Relaxed crystal structures

La2CuSbS5 (Ima2), relaxed in r2SCAN:
{"group": "Ima2", "cell": {"a": 13.3, "b": 7.602, "c": 7.71}, "sites": [["La", "4a", 0, 0, 0], ["La", "4b", 0.25, 0.137, 0.3873], ["Cu", "4a", 0, 0, 0.5356], ["Sb", "4b", 0.25, 0.6764, 0.2223], ["S", "4b", 0.25, 0.5107, 0.4996], ["S", "8c", 0.1019, 0.6574, 0.8328], ["S", "8c", 0.1044, 0.1814, 0.672]]}

CuIrS4 (P21/c), relaxed in r2SCAN:
{"group": "P2_1/c", "cell": {"a": 5.796, "b": 5.717, "c": 5.707, "beta": 91.02}, "sites": [["Cu", "2a", 0, 0, 0], ["Ir", "2d", 0.5, 0, 0.5], ["S", "4e", 0.397, 0.3842, 0.3833], ["S", "4e", 0.1093, 0.6009, 0.8953]]}

CsCuHgS2 (I-4m2), relaxed in r2SCAN:
{"group": "I-4m2", "cell": {"a": 4.165, "c": 14.41}, "sites": [["Cs", "2a", 0, 0, 0], ["Cu", "2c", 0, 0.5, 0.25], ["Hg", "2d", 0, 0.5, 0.75], ["S", "4e", 0, 0, 0.3539]]}

CsCuHgS2 (Cm), relaxed in r2SCAN:
{"group": "Im", "cell": {"a": 4.487, "b": 3.969, "c": 14.624, "beta": 86.43}, "sites": [["Cs", "2a", 0, 0, 0], ["Cu", "2a", 0.6325, 0, 0.7833], ["Hg", "2a", 0.6295, 0, 0.2375], ["S", "2a", -0.0018, 0, 0.3562], ["S", "2a", -0.07, 0, 0.6502]]}

CsCuHg2S3 (P42/mmc), relaxed in r2SCAN:
{"group": "P4_2/mmc", "cell": {"a": 7.147, "c": 7.033}, "sites": [["Cs", "2c", 0, 0.5, 0], ["Cu", "2e", 0, 0, 0.25], ["Hg", "4k", 0.2327, 0.5, 0.5], ["S", "4j", 0.2226, 0, 0], ["S", "2f", 0.5, 0.5, 0.25]]}

Na2LiCuS2 (P4/nmm), relaxed in r2SCAN:
{"group": "P4/nmm", "origin": 2, "cell": {"a": 3.942, "c": 13.081}, "sites": [["Cu", "2a", 0.75, 0.25, 0], ["Li", "2b", 0.75, 0.25, 0.5], ["S", "2c", 0.25, 0.25, 0.1083], ["S", "2c", 0.25, 0.25, 0.6099], ["Na", "2c", 0.25, 0.25, 0.3242], ["Na", "2c", 0.25, 0.25, 0.8279]]}

Na3LiCu2S3 (P4/nmm), relaxed in r2SCAN:
{"group": "P4/nmm", "origin": 2, "cell": {"a": 3.92, "c": 19.681}, "sites": [["Li", "2a", 0.75, 0.25, 0], ["Cu", "4f", 0.75, 0.25, 0.3336], ["S", "2c", 0.25, 0.25, 0.0735], ["S", "2c", 0.25, 0.25, 0.4065], ["S", "2c", 0.25, 0.25, 0.7389], ["Na", "2c", 0.25, 0.25, 0.2186], ["Na", "2c", 0.25, 0.25, 0.5518], ["Na", "2c", 0.25, 0.25, 0.8826]]}
